Relaxed point defects in Zr3Ta2C5 (R-3m)

Each is one defect in a periodic cell, named by the atoms that it adds and removes. Nearby atoms may have rearranged, and its site needn't be the most stable one. Unless it was free, the lattice is the bulk crystal's, which may come from another functional.

One C vacancy (C44Ta18Zr27), relaxed in r2SCAN:
89
Lattice="4.8745 8.4429 0 -9.7491 0 0 -1.6248 0.9381 13.333" pbc="T T T"
Zr -8.124 2.804 0.001
Zr -6.49 5.633 0.001
Zr -0.01 5.634 0.003
Zr -6.447 0.03 0.056
Zr -0.052 0.03 0.057
Zr -3.25 5.568 0.056
C -8.125 0.938 1.396
C -4.885 0.931 1.384
C -1.612 0.931 1.384
C -6.505 3.756 1.402
C -3.249 3.765 1.384
C 0.005 3.755 1.402
C -4.875 6.568 1.396
C -1.626 6.567 1.395
C 1.625 6.562 1.402
Ta -3.253 1.878 2.622
Ta -1.617 4.698 2.649
Ta 1.627 4.69 2.639
Ta -3.247 7.503 2.628
Ta -0.002 7.494 2.649
Ta -6.51 1.88 2.65
Ta 0.011 1.882 2.651
Ta -4.883 4.697 2.65
Ta 3.25 7.492 2.651
C -8.124 2.811 3.893
C -4.871 2.812 3.887
C -1.627 2.811 3.886
C -6.496 5.631 3.893
C -3.251 5.628 3.892
C -0.002 5.63 3.894
C -4.876 8.444 3.896
C -1.625 8.444 3.892
C 1.626 8.447 3.886
Zr -8.127 0.934 5.303
Zr -4.873 0.936 5.297
Zr -1.623 0.937 5.295
Zr -6.5 3.753 5.297
Zr -3.247 3.752 5.297
Zr 0 3.754 5.302
Zr -4.873 6.571 5.303
Zr -1.623 6.566 5.31
Zr 1.623 6.565 5.302
C -6.499 1.875 6.669
C -3.249 1.876 6.664
C -0.001 1.876 6.665
C -4.874 4.691 6.669
C -1.627 4.69 6.665
C 1.625 4.69 6.665
C -3.248 7.504 6.663
C -0.001 7.507 6.665
C 3.249 7.505 6.665
Zr -8.116 2.816 8.016
Zr -4.876 2.815 8.043
Zr -1.632 2.815 8.017
Zr -6.497 5.621 8.016
Zr -3.253 5.62 8.017
Zr 1.621 8.449 8.017
Zr -1.619 8.451 8.017
Zr 0.002 5.627 8.054
Zr -4.876 8.444 8.067
C -4.874 0.942 9.444
C -6.495 3.75 9.445
C -3.252 3.75 9.444
C -0.002 3.729 9.446
C -1.648 6.58 9.445
C 1.645 6.58 9.446
C -8.133 0.931 9.463
C -1.616 0.933 9.461
C -4.873 6.577 9.463
Ta -9.749 2.004 10.635
Ta -6.61 7.441 10.635
Ta -3.139 7.441 10.634
Ta -6.523 1.866 10.693
Ta -3.227 1.863 10.694
Ta -8.108 4.681 10.702
Ta -4.877 4.716 10.693
Ta -1.641 4.68 10.706
Ta 0.001 7.524 10.706
C -8.132 2.805 11.938
C -4.875 2.815 11.933
C -1.618 2.807 11.938
C -6.495 5.64 11.938
C -3.253 5.638 11.938
C 0 5.628 11.943
C -1.635 8.441 11.938
C 1.635 8.441 11.938
Zr -6.508 3.757 13.32
Zr -3.243 3.757 13.32
Zr 0 9.373 13.32
